Relaxed point defects in SAs2Sr4 (I-42d)

Each is one defect in a periodic cell, named by the atoms that it adds and removes. Nearby atoms may have rearranged, and its site needn't be the most stable one. Unless it was free, the lattice is the bulk crystal's, which may come from another functional.

Sr in place of one S atom (As16S7Sr33, charge -2), loosely relaxed in r2SCAN:
56
Lattice="-9.3489 9.3489 0 9.3489 9.3489 0 0 9.3489 -9.394" pbc="T T T"
S 0.03 18.681 -9.369
Sr 2.985 18.096 -8.876
Sr -2.887 19.308 -8.885
Sr 6.36 19.355 -8.776
Sr -6.201 18.069 -8.708
As 3.404 21.115 -8.254
As -3.396 16.345 -8.219
As 5.871 16.312 -8.196
As 3.441 11.742 -8.147
Sr -2.929 13.353 -7.679
Sr -6.588 14.761 -7.684
Sr 2.931 14.711 -7.588
Sr -3.065 22.657 -7.56
S -0.023 14.095 -7.062
S -0.092 23.271 -7.046
Sr -0.584 7.61 -6.479
Sr 0.585 11.135 -6.505
Sr 0.631 20.432 -6.471
Sr -0.631 16.976 -6.417
As 2.371 17.486 -5.996
As -2.385 19.906 -5.944
As -2.403 10.625 -5.795
As -6.962 17.432 -5.768
Sr -5.316 11.221 -5.313
Sr -4.031 16.928 -5.292
Sr 5.357 16.993 -5.296
Sr 3.978 11.058 -5.231
S 4.674 14.016 -4.683
S -4.642 14.063 -4.596
Sr 7.644 13.431 -4.166
Sr -1.76 13.403 -4.092
Sr -7.553 14.674 -4.08
Sr 1.692 14.711 -4.099
As -1.209 7.02 -3.501
As -8.118 11.683 -3.53
As 1.216 11.723 -3.514
As -1.175 16.388 -3.439
Sr 2.052 18.079 -3.139
Sr -1.875 19.412 -3.082
Sr 1.71 8.72 -2.921
Sr -1.73 9.994 -2.943
S 4.608 9.421 -2.389
S -4.549 9.342 -2.236
Sr -4.034 6.405 -1.785
Sr 4.017 12.351 -1.815
Sr -4.002 15.869 -1.788
Sr -5.35 12.214 -1.709
As 2.353 5.956 -1.152
As 6.985 12.827 -1.247
As 2.275 15.429 -1.204
As -2.357 12.666 -1.148
Sr 0.173 18.158 -0.789
Sr 0.653 3.148 -0.567
Sr 0.643 12.172 -0.574
Sr -0.641 6.453 -0.548
Sr -0.828 15.276 -0.454

Sr in place of one S atom (As16S7Sr33, charge -4), loosely relaxed in r2SCAN:
56
Lattice="-9.3489 9.3489 0 9.3489 9.3489 0 0 9.3489 -9.394" pbc="T T T"
Sr 3.001 18.1 -8.867
Sr -2.854 19.319 -8.859
Sr 6.396 19.305 -8.812
Sr -6.197 18.101 -8.713
As 3.4 21.104 -8.289
As -3.361 16.362 -8.231
As 3.463 11.772 -8.056
As 5.78 16.279 -8.147
Sr -2.946 13.346 -7.673
Sr -6.604 14.736 -7.643
Sr 2.884 14.709 -7.576
Sr -3.088 22.665 -7.559
S -0.155 23.256 -7.16
S -0.043 14.061 -6.988
Sr -0.622 7.587 -6.499
Sr 0.595 11.098 -6.505
Sr 0.651 20.463 -6.473
Sr -0.639 16.962 -6.403
As 2.339 17.485 -5.979
As -2.367 19.902 -5.895
As -2.422 10.588 -5.803
As -6.979 17.445 -5.771
Sr -5.346 11.272 -5.358
Sr -4.016 16.966 -5.316
Sr 5.334 16.968 -5.288
Sr 3.996 11.075 -5.168
S -4.614 14.104 -4.863
S 4.676 14.019 -4.608
Sr 7.678 13.415 -4.18
Sr -1.778 13.403 -4.133
Sr -7.472 14.711 -4.095
Sr 1.672 14.737 -4.074
As -8.054 11.766 -3.615
As -1.221 7.022 -3.515
As 1.198 11.729 -3.511
As -1.192 16.337 -3.464
Sr 2.129 18.19 -3.119
Sr -1.776 19.406 -2.997
Sr 1.702 8.731 -2.903
Sr -1.747 10 -2.941
S 4.592 9.444 -2.385
S -4.525 9.341 -2.099
Sr -4.035 6.404 -1.78
Sr 4.02 12.369 -1.816
Sr -3.962 15.948 -1.763
Sr -5.408 12.172 -1.63
As 6.995 12.858 -1.251
As 2.363 5.947 -1.153
As -2.407 12.664 -1.188
As 2.277 15.42 -1.191
Sr 0.265 17.939 -0.808
Sr 0.652 3.068 -0.604
Sr -0.638 6.433 -0.567
Sr 0.617 12.211 -0.565
Sr -0.931 15.281 -0.453
S 0.042 9.335 -0.05

Sr in place of one S atom (As16S7Sr33, charge +3, atomic moments summing to 0.2 μB), loosely relaxed in r2SCAN:
56
Lattice="-9.3489 9.3489 0 9.3489 9.3489 0 0 9.3489 -9.394" pbc="T T T"
S -0.036 18.769 -9.366
Sr 0.018 10.193 -9.349
Sr -6.069 17.844 -8.857
Sr 2.752 18.061 -8.859
Sr -2.871 19.342 -8.907
Sr 5.871 19.3 -8.824
As 2.974 11.55 -8.363
As -3.385 16.31 -8.272
As 5.999 16.31 -8.244
As 3.376 21.014 -8.21
Sr -2.848 13.333 -7.614
Sr -6.418 14.61 -7.606
Sr 3.041 14.695 -7.589
Sr -2.826 22.729 -7.534
S 0.045 14.105 -7.052
S 0.042 23.292 -6.945
Sr -0.658 7.479 -6.374
Sr -0.645 16.949 -6.423
Sr 0.631 20.393 -6.399
Sr 0.662 11.294 -6.203
As -2.238 10.477 -6.039
As -7.037 17.485 -5.973
As -2.4 19.91 -5.98
As 2.372 17.448 -5.925
Sr -5.249 11.041 -5.28
Sr 4.007 11.03 -5.348
Sr -4.058 16.894 -5.299
Sr 5.34 16.905 -5.307
S 4.698 13.949 -4.71
S -4.683 13.969 -4.716
Sr -7.599 14.629 -4.159
Sr -1.775 13.399 -4.07
Sr 1.743 14.653 -4.121
Sr 7.635 13.286 -4.033
As -1.197 16.336 -3.483
As -1.231 6.922 -3.444
As 1.226 11.72 -3.403
As -8.18 11.603 -3.344
Sr -1.91 19.244 -3.13
Sr 1.756 8.724 -2.996
Sr -1.699 9.974 -2.973
Sr 1.839 17.961 -3.03
S -4.602 9.308 -2.433
S 4.613 9.342 -2.449
Sr -4.022 6.402 -1.856
Sr -5.33 12.18 -1.797
Sr 4.013 12.274 -1.817
Sr -4.015 15.777 -1.782
As 2.381 6.119 -1.205
As 2.371 15.261 -1.168
As 7.155 12.338 -1.052
As -2.377 12.76 -1.131
Sr 0.791 3.738 -0.644
Sr -0.646 15.558 -0.561
Sr -0.659 6.673 -0.494
Sr 0.647 12.263 -0.491

Sr in place of one S atom (As16S7Sr33, charge +1, atomic moments summing to 0.3 μB), relaxed in r2SCAN:
56
Lattice="-9.3489 9.3489 0 9.3489 9.3489 0 0 9.3489 -9.394" pbc="T T T"
Sr 5.96 19.512 -8.953
Sr -6.015 17.997 -8.91
Sr -2.829 19.347 -8.859
Sr 2.831 18.033 -8.85
Sr -0.188 9.185 -8.671
As -3.371 16.361 -8.25
As 6.135 16.443 -8.284
As 3.364 11.667 -8.206
As 3.359 21.038 -8.24
Sr -2.875 13.391 -7.64
Sr -6.455 14.66 -7.638
Sr 2.94 14.665 -7.584
Sr -2.986 22.721 -7.62
S -0.027 23.26 -7.087
S 0.019 14.12 -7.011
Sr 0.642 20.409 -6.45
Sr -0.643 17 -6.433
Sr 0.696 11.322 -6.296
Sr -0.668 7.292 -6.215
As -2.258 10.508 -6.025
As -7.096 17.506 -6.013
As 2.366 17.472 -5.914
As -2.353 19.919 -5.914
Sr -5.281 11.097 -5.29
Sr 4.064 11.077 -5.275
Sr -4.057 16.956 -5.322
Sr 5.326 17.003 -5.349
S -4.655 14.028 -4.752
S 4.689 14.043 -4.78
Sr 7.644 13.337 -4.123
Sr -1.761 13.403 -4.129
Sr -7.535 14.639 -4.079
Sr 1.717 14.732 -4.131
As -8.091 11.721 -3.573
As -1.25 16.345 -3.527
As -1.205 6.962 -3.403
As 1.225 11.742 -3.444
Sr 1.719 8.723 -2.978
Sr -1.731 9.981 -2.996
Sr 1.785 18.096 -2.951
Sr -1.784 19.326 -2.976
S -4.607 9.346 -2.426
S 4.601 9.377 -2.412
Sr -3.976 6.394 -1.836
Sr 3.955 12.393 -1.83
Sr -4.014 15.831 -1.781
Sr -5.337 12.252 -1.748
As -2.355 12.71 -1.192
As 6.962 12.785 -1.205
As 2.36 15.311 -1.179
As 2.379 5.933 -1.15
Sr -0.685 15.373 -0.662
Sr 0.666 3.097 -0.65
Sr -0.615 6.431 -0.495
Sr 0.631 12.178 -0.509
S 0.006 9.322 -0.017

Sr in place of one S atom (As16S7Sr33, charge -1, atomic moments summing to 0.3 μB), relaxed in r2SCAN:
56
Lattice="-9.3489 9.3489 0 9.3489 9.3489 0 0 9.3489 -9.394" pbc="T T T"
S 0.036 18.685 -9.361
Sr 2.976 18.094 -8.876
Sr -2.864 19.306 -8.897
Sr 6.346 19.363 -8.779
Sr -6.156 18.076 -8.711
As 3.404 21.111 -8.252
As 3.442 11.744 -8.159
As -3.398 16.341 -8.229
As 5.873 16.305 -8.194
Sr -2.919 13.357 -7.678
Sr -6.557 14.746 -7.681
Sr 2.935 14.718 -7.585
Sr -3.065 22.651 -7.562
S -0.015 14.095 -7.042
S -0.068 23.273 -7.033
Sr -0.593 7.58 -6.453
Sr 0.582 11.108 -6.514
Sr 0.618 20.417 -6.472
Sr -0.63 16.969 -6.411
As 2.377 17.49 -5.977
As -2.396 19.903 -5.951
As -2.395 10.619 -5.811
As -6.958 17.427 -5.792
Sr -5.301 11.201 -5.323
Sr -4.031 16.921 -5.298
Sr 5.369 16.997 -5.293
Sr 3.964 11.059 -5.235
S 4.666 14.029 -4.656
S -4.656 14.048 -4.613
Sr 7.641 13.431 -4.151
Sr -1.759 13.401 -4.102
Sr -7.57 14.668 -4.093
Sr 1.686 14.69 -4.107
As -1.21 7.016 -3.487
As -8.138 11.675 -3.518
As 1.206 11.719 -3.516
As -1.181 16.393 -3.427
Sr 2.065 18.095 -3.13
Sr -1.916 19.402 -3.091
Sr -1.713 9.996 -2.959
Sr 1.707 8.715 -2.935
S 4.592 9.419 -2.369
S -4.542 9.338 -2.29
Sr -4.027 6.398 -1.794
Sr 4.018 12.342 -1.814
Sr -4.022 15.867 -1.78
Sr -5.348 12.227 -1.725
As 2.347 5.966 -1.158
As -2.351 12.671 -1.153
As 6.99 12.802 -1.239
As 2.267 15.436 -1.203
Sr 0.131 18.255 -0.73
Sr 0.673 3.199 -0.571
Sr 0.656 12.172 -0.577
Sr -0.637 6.468 -0.541
Sr -0.834 15.28 -0.449

Sr in place of one S atom (As16S7Sr33, charge -3, atomic moments summing to 0.9 μB), relaxed in r2SCAN:
56
Lattice="-9.3489 9.3489 0 9.3489 9.3489 0 0 9.3489 -9.394" pbc="T T T"
Sr 3.006 18.104 -8.882
Sr -2.828 19.303 -8.884
Sr 6.359 19.402 -8.829
Sr -6.131 18.117 -8.718
As 3.411 21.12 -8.263
As 5.903 16.31 -8.204
As -3.4 16.379 -8.227
As 3.477 11.772 -8.108
Sr -6.608 14.756 -7.657
Sr -2.963 13.408 -7.648
Sr 2.891 14.704 -7.602
Sr -3.086 22.651 -7.544
S -0.135 23.269 -7.11
S -0.041 14.074 -6.983
Sr -0.605 7.593 -6.459
Sr 0.604 11.109 -6.497
Sr 0.649 20.473 -6.514
Sr -0.642 16.972 -6.416
As 2.354 17.48 -5.982
As -2.351 19.891 -5.926
As -2.402 10.613 -5.82
As -6.962 17.479 -5.791
Sr -5.323 11.251 -5.315
Sr -4.009 16.965 -5.291
Sr 5.345 17.014 -5.298
Sr 4.014 11.076 -5.19
S -4.614 14.1 -4.747
S 4.673 14.047 -4.635
Sr 7.676 13.442 -4.181
Sr -1.761 13.395 -4.14
Sr -7.5 14.741 -4.09
Sr 1.693 14.727 -4.098
As -8.063 11.796 -3.659
As -1.196 7.029 -3.494
As 1.213 11.724 -3.518
As -1.168 16.371 -3.426
Sr 1.98 18.201 -3.108
Sr -1.743 9.995 -2.957
Sr -1.833 19.442 -2.99
Sr 1.711 8.721 -2.899
S -4.565 9.353 -2.28
S 4.573 9.447 -2.345
Sr -4.029 6.435 -1.801
Sr 4.023 12.408 -1.81
Sr -4.008 15.936 -1.795
Sr -5.368 12.239 -1.684
As 2.371 5.917 -1.154
As -2.375 12.605 -1.178
As 6.973 12.913 -1.228
As 2.257 15.412 -1.186
Sr 0.614 2.845 -0.64
Sr -0.625 6.358 -0.551
Sr 0.656 12.134 -0.574
Sr -0.911 15.114 -0.475
Sr 0.086 17.894 -0.521
S 0.053 9.299 -0.03

Sr in place of one As atom (As15S8Sr33, charge +1, atomic moments summing to 0.6 μB), relaxed in r2SCAN:
56
Lattice="-9.3489 9.3489 0 9.3489 9.3489 0 0 9.3489 -9.394" pbc="T T T"
Sr -6.531 17.836 -9.208
Sr -2.627 19.176 -9.125
Sr 6.42 19.358 -8.882
Sr 3.011 18.05 -8.832
As -3.506 16.396 -8.305
As 5.925 16.404 -8.265
As 3.372 21.058 -8.084
Sr -2.963 13.408 -7.615
Sr -6.408 14.709 -7.574
Sr 2.933 14.656 -7.608
Sr -2.782 22.883 -7.614
Sr -5.319 20.079 -7.457
S -0.055 14.054 -7.141
S 0.049 23.43 -6.962
Sr -0.609 7.706 -6.533
Sr -0.635 16.915 -6.545
Sr 0.608 20.415 -6.498
Sr 0.618 11.22 -6.353
As 2.389 8.402 -6.021
As -2.539 20.002 -5.996
As -2.342 10.636 -5.946
As 2.308 17.432 -5.94
Sr -4.038 17.017 -5.338
Sr 5.309 17.038 -5.326
Sr -5.311 11.102 -5.202
S -4.704 14.092 -4.756
S 4.74 14.185 -4.578
Sr 4.102 11.326 -4.442
Sr 1.755 14.64 -4.183
Sr -1.798 13.423 -4.105
Sr 7.642 13.445 -4.133
Sr -7.615 14.629 -4.134
As -1.145 7.061 -3.551
As -1.283 16.386 -3.61
As 1.153 21.02 -3.568
As 1.154 11.705 -3.406
Sr -1.738 10.023 -3.077
Sr 1.668 18.049 -3.073
Sr 1.691 8.693 -2.912
Sr -1.753 19.35 -2.95
S -4.681 9.289 -2.612
S 4.623 9.379 -2.205
Sr -4.023 6.398 -1.916
Sr -4.089 15.725 -1.808
Sr -5.374 12.181 -1.71
Sr 3.947 12.425 -1.443
As 2.34 5.79 -1.185
As -2.393 12.752 -1.157
As 6.946 12.802 -1.213
As 2.292 15.174 -1.196
Sr -0.684 15.778 -0.67
Sr 0.526 2.883 -0.598
Sr -0.608 6.348 -0.586
Sr 0.589 12.303 -0.529
S -0.093 18.647 -0.238
S 0.147 9.291 -0.026

Sr in place of one As atom (As15S8Sr33, charge +3), relaxed in r2SCAN:
56
Lattice="-9.3489 9.3489 0 9.3489 9.3489 0 0 9.3489 -9.394" pbc="T T T"
Sr -2.523 19.016 -9.055
Sr -6.455 17.779 -8.993
Sr 3.036 18.111 -8.853
Sr 6.449 19.37 -8.88
As -3.452 16.294 -8.265
As 5.916 16.435 -8.246
As 3.374 21.046 -8.18
Sr -4.977 20.893 -8.08
Sr -2.918 13.353 -7.587
Sr -6.347 14.625 -7.571
Sr 2.899 14.898 -7.545
Sr -2.572 23.05 -7.461
S 0.019 14.018 -7.076
S 0.147 23.475 -6.951
Sr -0.602 7.736 -6.491
Sr -0.622 16.864 -6.471
Sr 0.589 20.407 -6.522
Sr 0.561 11.127 -6.419
As -2.59 20.002 -6.087
As 2.394 8.377 -5.924
As -2.386 10.598 -5.891
As 2.322 17.507 -5.887
Sr -5.367 11.01 -5.365
Sr -4.039 16.979 -5.354
Sr 5.325 16.977 -5.284
S 4.631 13.997 -4.882
Sr 3.93 11 -4.683
S -4.732 14.009 -4.722
Sr -7.7 14.684 -4.189
Sr 7.554 13.394 -4.083
Sr 1.718 14.638 -4.136
Sr -1.806 13.382 -4.024
As 1.081 21.025 -3.598
As -1.233 7.018 -3.525
As 1.096 11.699 -3.452
As -1.282 16.365 -3.532
Sr -1.815 9.987 -3.015
Sr 1.692 18.081 -2.963
Sr -1.795 19.355 -3.021
Sr 1.63 8.678 -2.85
S -4.738 9.353 -2.257
S 4.615 9.385 -2.263
Sr -5.453 12.384 -2.209
Sr -4.036 6.386 -1.835
Sr -4.076 15.771 -1.77
Sr 3.958 12.372 -1.588
As 2.365 5.728 -1.174
As 6.964 12.785 -1.195
As 2.309 15.179 -1.178
As -2.588 12.666 -0.961
Sr 0.57 2.906 -0.61
Sr -0.597 6.29 -0.567
Sr -0.626 15.859 -0.599
Sr 0.578 12.305 -0.539
S 0.191 9.245 -0.06
S -9.322 9.357 -0.02

Sr in place of one As atom (As15S8Sr33, charge +5), loosely relaxed in r2SCAN:
56
Lattice="-9.3489 9.3489 0 9.3489 9.3489 0 0 9.3489 -9.394" pbc="T T T"
S 0.154 9.456 -9.29
Sr -2.517 19.012 -8.988
Sr -6.435 17.689 -8.912
Sr 3.069 18.171 -8.858
Sr 6.47 19.407 -8.892
As 6 16.486 -8.312
As -3.374 16.25 -8.193
As 3.378 21.05 -8.172
Sr -4.948 20.945 -7.904
Sr -2.891 13.328 -7.576
Sr -6.292 14.591 -7.579
Sr 2.885 15.059 -7.647
Sr -2.51 23.096 -7.533
S 0.141 13.925 -7.195
S 0.205 23.501 -6.981
Sr -0.585 7.747 -6.488
Sr -0.586 16.832 -6.481
Sr 0.588 20.394 -6.543
Sr 0.442 11.101 -6.336
As -2.59 19.973 -6.084
As 2.419 8.49 -5.918
As -2.45 10.566 -5.83
As 2.378 17.515 -5.84
S 4.408 13.634 -5.635
Sr -5.41 11.037 -5.388
Sr 5.363 16.921 -5.422
Sr -4.007 16.95 -5.349
S -4.736 14.025 -4.755
Sr 3.906 10.877 -4.57
Sr 1.699 14.603 -4.201
Sr -7.711 14.664 -4.241
Sr 7.554 13.351 -4.142
Sr -1.83 13.378 -3.966
As 1.069 21.027 -3.631
As -1.339 7.001 -3.547
As -1.246 16.36 -3.537
As 1.054 11.684 -3.421
Sr -1.804 19.341 -3.054
Sr -1.842 9.996 -2.952
Sr 1.715 18.101 -2.918
Sr 1.588 8.654 -2.811
Sr -5.43 12.457 -2.261
S 4.605 9.358 -2.184
Sr -4.045 15.787 -1.77
Sr -3.999 6.475 -1.7
S -4.858 9.586 -1.638
Sr 3.917 12.356 -1.55
As 6.894 12.815 -1.257
As 2.359 5.647 -1.213
As 2.369 15.185 -1.238
As -2.607 12.68 -0.938
Sr 0.448 2.947 -0.727
Sr -0.613 6.294 -0.578
Sr -0.582 15.906 -0.608
Sr 0.565 12.324 -0.524
S 0.207 9.224 -0.055

Sr in place of one As atom (As15S8Sr33, charge -1, atomic moments summing to 0.6 μB), relaxed in r2SCAN:
56
Lattice="-9.3489 9.3489 0 9.3489 9.3489 0 0 9.3489 -9.394" pbc="T T T"
Sr -6.725 17.824 -9.091
Sr -2.667 19.256 -9.1
Sr 6.384 19.349 -8.895
Sr 2.996 17.995 -8.806
As -3.495 16.42 -8.283
As 5.905 16.378 -8.258
As 3.39 21.035 -8.112
Sr -2.814 22.817 -7.65
Sr -2.968 13.423 -7.617
Sr 2.945 14.548 -7.612
Sr -6.404 14.704 -7.586
Sr -5.399 19.977 -7.47
S -0.082 14.078 -7.112
S 0.045 23.414 -6.969
Sr -0.639 7.682 -6.537
Sr -0.644 16.944 -6.536
Sr 0.612 20.415 -6.506
Sr 0.644 11.249 -6.34
As 2.338 8.318 -5.975
As -2.332 10.639 -5.979
As -2.501 19.982 -5.989
As 2.305 17.434 -5.908
Sr 5.311 17.048 -5.319
Sr -4.047 17.056 -5.33
Sr -5.302 11.136 -5.182
S -4.695 14.117 -4.835
Sr 4.141 11.449 -4.528
S 4.762 14.264 -4.423
Sr -1.777 13.443 -4.152
Sr 1.768 14.652 -4.192
Sr 7.65 13.466 -4.125
Sr -7.599 14.639 -4.134
As -1.295 16.386 -3.617
As 1.143 21.044 -3.609
As -1.127 7.069 -3.541
As 1.181 11.698 -3.398
Sr -1.69 10.051 -3.091
Sr 1.72 18.11 -2.998
Sr -1.763 19.344 -2.966
Sr 1.724 8.709 -2.903
S -4.597 9.325 -2.725
S 4.633 9.37 -2.236
Sr -4.035 6.486 -1.864
Sr -4.095 15.686 -1.801
Sr -5.336 12.092 -1.593
Sr 3.972 12.443 -1.492
As 2.335 5.793 -1.188
As -2.301 12.788 -1.238
As 6.963 12.808 -1.197
As 2.288 15.179 -1.2
Sr -0.713 15.722 -0.69
Sr 0.56 2.815 -0.622
Sr -0.609 6.337 -0.575
Sr 0.619 12.296 -0.53
S -0.209 18.588 -0.306
S 0.137 9.292 -0.014

Sr in place of one As atom (As15S8Sr33, charge -3, atomic moments summing to 0.5 μB), relaxed in r2SCAN:
56
Lattice="-9.3489 9.3489 0 9.3489 9.3489 0 0 9.3489 -9.394" pbc="T T T"
Sr -6.953 17.803 -9.014
Sr -2.457 19.316 -8.99
Sr 6.347 19.352 -8.91
Sr 3.041 17.987 -8.808
As 5.942 16.328 -8.253
As -3.459 16.484 -8.272
As 3.368 21.067 -8.133
Sr -2.708 22.7 -7.7
Sr -3.03 13.457 -7.624
Sr 3.012 14.481 -7.615
Sr -6.499 14.773 -7.583
Sr -5.345 19.93 -7.583
S -0.095 14.075 -7.105
S 0.048 23.41 -6.756
Sr -0.579 7.645 -6.543
Sr -0.626 16.926 -6.522
Sr 0.583 20.448 -6.519
Sr 0.671 11.261 -6.344
As -2.332 10.654 -6.011
As 2.386 8.414 -5.897
As 2.323 17.388 -5.925
As -2.541 19.947 -5.914
Sr 5.333 17.026 -5.334
Sr -4.041 17.06 -5.309
Sr -5.323 11.146 -5.21
S -4.709 14.135 -4.891
Sr 4.115 11.413 -4.55
S 4.74 14.255 -4.359
Sr -1.78 13.452 -4.217
Sr 1.758 14.652 -4.192
Sr 7.629 13.483 -4.118
Sr -7.595 14.635 -4.125
As -1.275 16.383 -3.629
As 1.15 21.041 -3.58
As -1.146 7.086 -3.523
As 1.158 11.717 -3.4
Sr -1.737 10.066 -3.108
Sr 1.727 18.11 -3.007
Sr -1.773 19.354 -2.966
Sr 1.713 8.722 -2.866
S -4.624 9.329 -2.852
S 4.63 9.363 -2.196
Sr -4.06 6.563 -1.834
Sr -4.054 15.649 -1.808
Sr -5.345 12.01 -1.552
Sr 3.954 12.484 -1.519
As -2.361 12.797 -1.328
As 2.361 5.774 -1.177
As 6.962 12.832 -1.174
As 2.309 15.196 -1.23
Sr -0.687 15.766 -0.679
Sr 0.564 2.817 -0.604
Sr -0.603 6.33 -0.584
Sr 0.585 12.248 -0.505
S -0.295 18.649 -0.41
S 0.235 9.19 -0.087

Sr in place of one As atom (As15S8Sr33, charge +2, atomic moments summing to 0.3 μB), relaxed in r2SCAN:
56
Lattice="-9.3489 9.3489 0 9.3489 9.3489 0 0 9.3489 -9.394" pbc="T T T"
Sr -6.53 17.724 -9.237
Sr -2.545 19.147 -9.122
Sr 6.432 19.367 -8.872
Sr 3.029 18.06 -8.827
As -3.505 16.405 -8.301
As 5.923 16.408 -8.25
As 3.379 21.052 -8.107
Sr -2.943 13.409 -7.613
Sr -6.396 14.668 -7.556
Sr 2.951 14.702 -7.603
Sr -5.286 20.096 -7.595
Sr -2.764 22.902 -7.571
S -0.01 14.042 -7.157
S 0.055 23.452 -6.976
Sr -0.594 7.728 -6.534
Sr -0.613 16.899 -6.527
Sr 0.598 20.416 -6.51
Sr 0.593 11.219 -6.341
As 2.418 8.486 -6.05
As -2.566 20.007 -6.035
As -2.36 10.637 -5.921
As 2.327 17.448 -5.915
Sr -5.335 11.073 -5.252
Sr -4.039 17.022 -5.341
Sr 5.324 17.025 -5.305
S -4.732 14.076 -4.73
S 4.725 14.158 -4.583
Sr 4.037 11.276 -4.503
Sr 1.747 14.646 -4.165
Sr -1.818 13.414 -4.066
Sr 7.626 13.435 -4.122
Sr -7.655 14.654 -4.148
As -1.154 7.061 -3.553
As -1.286 16.384 -3.595
As 1.128 21.035 -3.593
As 1.117 11.709 -3.406
Sr -1.755 10.019 -3.062
Sr 1.653 18.074 -3.053
Sr -1.771 19.359 -2.964
Sr 1.681 8.698 -2.907
S -4.702 9.315 -2.434
S 4.62 9.387 -2.225
Sr -4.011 6.378 -1.905
Sr -5.407 12.294 -1.892
Sr -4.086 15.764 -1.8
Sr 3.967 12.408 -1.475
As 2.351 5.789 -1.192
As 6.97 12.798 -1.201
As 2.28 15.13 -1.188
As -2.452 12.712 -1.095
Sr -0.689 15.779 -0.651
Sr 0.563 2.876 -0.615
Sr -0.596 6.329 -0.591
Sr 0.595 12.31 -0.525
S -0.052 18.649 -0.176
S 0.177 9.271 -0.01

Sr in place of one As atom (As15S8Sr33, charge +4, atomic moments summing to 0.2 μB), relaxed in r2SCAN:
56
Lattice="-9.3489 9.3489 0 9.3489 9.3489 0 0 9.3489 -9.394" pbc="T T T"
S 0.047 9.391 -9.381
Sr -6.441 17.89 -8.962
Sr -2.573 19.041 -9.01
Sr 3.038 18.168 -8.875
Sr 6.45 19.387 -8.88
As 5.951 16.463 -8.295
As -3.412 16.277 -8.217
As 3.378 21.067 -8.157
Sr -4.882 21.189 -7.802
Sr -2.902 13.338 -7.565
Sr -6.299 14.667 -7.616
Sr 2.847 15.017 -7.641
Sr -2.454 23.137 -7.489
S 0.079 13.977 -7.132
S 0.231 23.494 -6.992
Sr -0.592 7.752 -6.498
Sr -0.62 16.86 -6.485
Sr 0.604 20.402 -6.526
Sr 0.523 11.115 -6.4
As -2.573 19.965 -6.053
As 2.406 8.384 -5.906
As -2.4 10.571 -5.866
As 2.343 17.515 -5.883
S 4.469 13.74 -5.475
Sr -5.371 11.032 -5.353
Sr 5.327 16.917 -5.375
Sr -4.014 16.929 -5.335
S -4.718 13.993 -4.693
Sr 3.896 10.845 -4.592
Sr -7.684 14.646 -4.241
Sr 1.681 14.61 -4.193
Sr 7.56 13.325 -4.102
Sr -1.829 13.355 -3.975
As -1.318 6.971 -3.567
As 1.075 21.009 -3.601
As -1.26 16.337 -3.544
As 1.078 11.679 -3.439
Sr -1.84 9.953 -2.988
Sr 1.714 18.061 -2.953
Sr -1.78 19.316 -2.998
Sr 1.582 8.629 -2.815
S 4.61 9.365 -2.195
Sr -5.472 12.387 -2.155
S -4.75 9.423 -2.036
Sr -4.07 15.765 -1.778
Sr -4.013 6.46 -1.733
Sr 3.932 12.359 -1.548
As 2.338 5.732 -1.223
As 6.924 12.797 -1.22
As 2.36 15.214 -1.236
As -2.613 12.675 -0.908
Sr 0.533 2.914 -0.641
Sr -0.63 6.279 -0.586
Sr -0.582 15.903 -0.619
Sr 0.57 12.303 -0.531
S 0.157 9.236 -0.058

Sr in place of one As atom (As15S8Sr33, charge -2, atomic moments summing to 0.3 μB), relaxed in r2SCAN:
56
Lattice="-9.3489 9.3489 0 9.3489 9.3489 0 0 9.3489 -9.394" pbc="T T T"
Sr -2.651 19.258 -9.078
Sr -6.856 17.802 -9.021
Sr 6.373 19.347 -8.909
Sr 3.001 17.993 -8.815
As -3.489 16.431 -8.27
As 5.907 16.361 -8.266
As 3.386 21.044 -8.123
Sr -2.982 13.429 -7.61
Sr 2.951 14.503 -7.613
Sr -6.441 14.732 -7.597
Sr -2.82 22.786 -7.642
Sr -5.388 19.892 -7.477
S -0.096 14.088 -7.051
S 0.024 23.37 -6.939
Sr -0.628 7.661 -6.549
Sr -0.656 16.952 -6.516
Sr 0.623 20.414 -6.499
Sr 0.677 11.253 -6.34
As -2.316 10.64 -6.005
As -2.47 19.966 -5.981
As 2.333 8.303 -5.943
As 2.304 17.427 -5.916
Sr -4.052 17.058 -5.32
Sr 5.324 17.05 -5.338
Sr -5.292 11.152 -5.192
S -4.685 14.122 -4.844
Sr 4.171 11.469 -4.54
S 4.76 14.292 -4.4
Sr -1.762 13.448 -4.165
Sr 1.764 14.658 -4.203
Sr 7.647 13.481 -4.127
Sr -7.588 14.636 -4.127
As -1.296 16.385 -3.605
As 1.165 21.039 -3.601
As -1.12 7.074 -3.535
As 1.18 11.709 -3.403
Sr -1.681 10.057 -3.113
Sr 1.737 18.113 -2.988
Sr -1.76 19.343 -2.975
Sr 1.734 8.723 -2.9
S -4.573 9.347 -2.82
S 4.64 9.362 -2.219
Sr -4.054 6.541 -1.85
Sr -4.085 15.67 -1.805
Sr -5.354 12.032 -1.552
Sr 3.978 12.461 -1.508
As 2.335 5.791 -1.183
As -2.312 12.782 -1.247
As 6.963 12.837 -1.187
As 2.295 15.181 -1.222
Sr -0.704 15.731 -0.667
Sr 0.548 2.825 -0.63
Sr -0.616 6.348 -0.573
Sr 0.623 12.299 -0.538
S -0.251 18.614 -0.364
S 0.149 9.297 -0.041
